Relaxed point defects in LaThGe2 (Cmcm)

Each is one defect in a periodic cell, named by the atoms that it adds and removes. Nearby atoms may have rearranged, and its site needn't be the most stable one. Unless it was free, the lattice is the bulk crystal's, which may come from another functional.

One La vacancy (Ge24La11Th12), relaxed in r2SCAN:
47
Lattice="-8.915 0 4.179 8.915 0 8.358 11.1437 12.0867 20.8949" pbc="T T T"
Ge -2.208 0.822 3.135
Ge 2.213 0.791 3.13
La 0.012 1.591 5.185
Ge 6.702 0.81 7.315
Ge -2.22 0.927 7.305
Ge 2.223 0.915 7.321
La -4.462 1.585 9.401
La -0.006 1.591 9.446
La 4.446 1.581 9.417
Ge 4.462 4.549 9.41
Ge 2.209 0.793 11.494
Th -2.214 4.532 11.503
Th 6.707 4.524 11.486
Th 2.213 4.565 11.5
La 4.452 1.582 13.573
Ge 0.004 4.456 13.582
Ge 4.453 4.552 13.577
Ge 8.92 4.557 13.578
Th 6.688 4.531 15.67
Th 11.145 4.542 15.676
Th 2.218 4.563 15.666
Ge 6.68 7.524 15.667
Ge 2.226 7.562 15.667
Th 8.917 7.556 17.749
Ge 4.457 4.56 17.762
Ge 8.914 4.56 17.767
Th 0.003 7.545 17.77
Th 4.455 7.552 17.757
Ge 6.69 7.518 19.847
Ge 11.144 7.563 19.849
Ge 2.234 7.54 19.851
La 6.677 10.496 19.858
La 11.136 10.585 19.887
Th 4.456 7.544 21.94
Th 8.914 7.478 21.938
Th 13.369 7.543 21.937
Ge 8.897 11.262 21.937
Ge 6.688 7.512 24.032
La 6.693 10.49 24.026
La 15.619 10.495 24.02
La 11.141 10.586 23.993
Ge 4.477 11.233 26.121
Ge 8.909 11.228 26.114
Ge 13.389 11.186 26.109
La 11.141 10.513 28.206
Ge 8.895 11.192 30.311
Ge 13.375 11.209 30.3

One Th vacancy (Ge24La12Th11), relaxed in r2SCAN:
47
Lattice="-8.915 0 4.179 8.915 0 8.358 11.1437 12.0867 20.8949" pbc="T T T"
Ge 2.23 0.797 3.142
Ge -2.228 0.966 3.14
La 0.018 1.612 5.232
Ge 2.238 0.85 7.308
Ge -2.226 1.004 7.308
Ge 6.681 0.974 7.312
La -4.475 1.607 9.392
La 0.015 1.612 9.396
La 4.409 1.657 9.417
Ge 4.453 4.619 9.404
Ge 2.232 0.815 11.489
Th -2.219 4.581 11.499
Th 2.217 4.636 11.501
Th 6.692 4.601 11.487
La 0.054 1.621 13.581
La 4.438 1.606 13.584
Ge -0.002 4.547 13.586
Ge 4.452 4.584 13.585
Ge 8.916 4.592 13.573
Th 6.687 4.537 15.674
Th 2.216 4.608 15.67
Th 11.137 4.585 15.673
Ge 2.307 7.548 15.7
Ge 6.708 7.535 15.674
Th -0.009 7.558 17.737
Ge 4.452 4.57 17.765
Ge 8.914 4.594 17.771
Th 4.462 7.573 17.758
Th 8.922 7.565 17.777
Ge 6.616 7.539 19.819
Ge 2.21 7.561 19.841
Ge 11.179 7.568 19.831
La 6.728 10.504 19.894
La 11.094 10.51 19.892
Th 4.451 7.604 21.938
Th 13.385 7.585 21.935
Ge 8.9 11.491 21.937
Ge 6.656 7.556 24.043
La 6.735 10.499 23.985
La 11.101 10.502 23.978
La 15.64 10.509 24.024
Ge 4.48 11.159 26.111
Ge 13.371 11.178 26.114
Ge 8.918 11.253 26.086
La 11.116 10.528 28.207
Ge 8.91 11.243 30.331
Ge 13.359 11.186 30.307

One Ge vacancy (Ge23La12Th12), relaxed in r2SCAN:
47
Lattice="-8.915 0 4.179 8.915 0 8.358 11.1437 12.0867 20.8949" pbc="T T T"
Ge 2.186 0.876 3.125
Ge -2.239 0.893 3.241
La 0.012 1.605 5.255
Ge 6.687 0.888 7.212
Ge -2.232 0.888 7.315
Ge 2.265 0.872 7.331
La 4.55 1.537 9.408
La -4.476 1.612 9.377
La 0.024 1.601 9.385
Ge 4.465 4.514 9.407
Ge 2.226 0.881 11.491
Th -2.238 4.511 11.466
Th 2.236 4.512 11.485
Th 6.679 4.51 11.522
La -0.103 1.497 13.58
La 4.424 1.607 13.607
Ge -0.009 4.444 13.578
Ge 4.448 4.579 13.591
Ge 8.917 4.57 13.595
Th 2.22 4.542 15.679
Th 6.681 4.578 15.672
Th 11.16 4.55 15.676
Ge 2.214 7.542 15.661
Ge 6.682 7.547 15.666
Ge 4.45 4.585 17.751
Ge 8.919 4.565 17.754
Th 0 7.543 17.76
Th 8.91 7.535 17.758
Th 4.454 7.584 17.76
La 6.725 10.513 19.815
La 11.113 10.505 19.785
Ge 2.232 7.533 19.854
Ge 6.695 7.528 19.855
Ge 11.126 7.523 19.853
Th 8.909 7.362 21.938
Th 4.464 7.533 21.946
Th 13.364 7.577 21.93
Ge 6.7 7.528 24.024
La 15.581 10.513 24.02
La 6.716 10.513 24.075
La 11.099 10.519 24.066
Ge 4.399 11.139 26.089
Ge 13.37 11.167 26.123
Ge 8.906 11.28 26.157
La 11.157 10.507 28.22
Ge 13.43 11.163 30.318
Ge 8.911 11.281 30.26
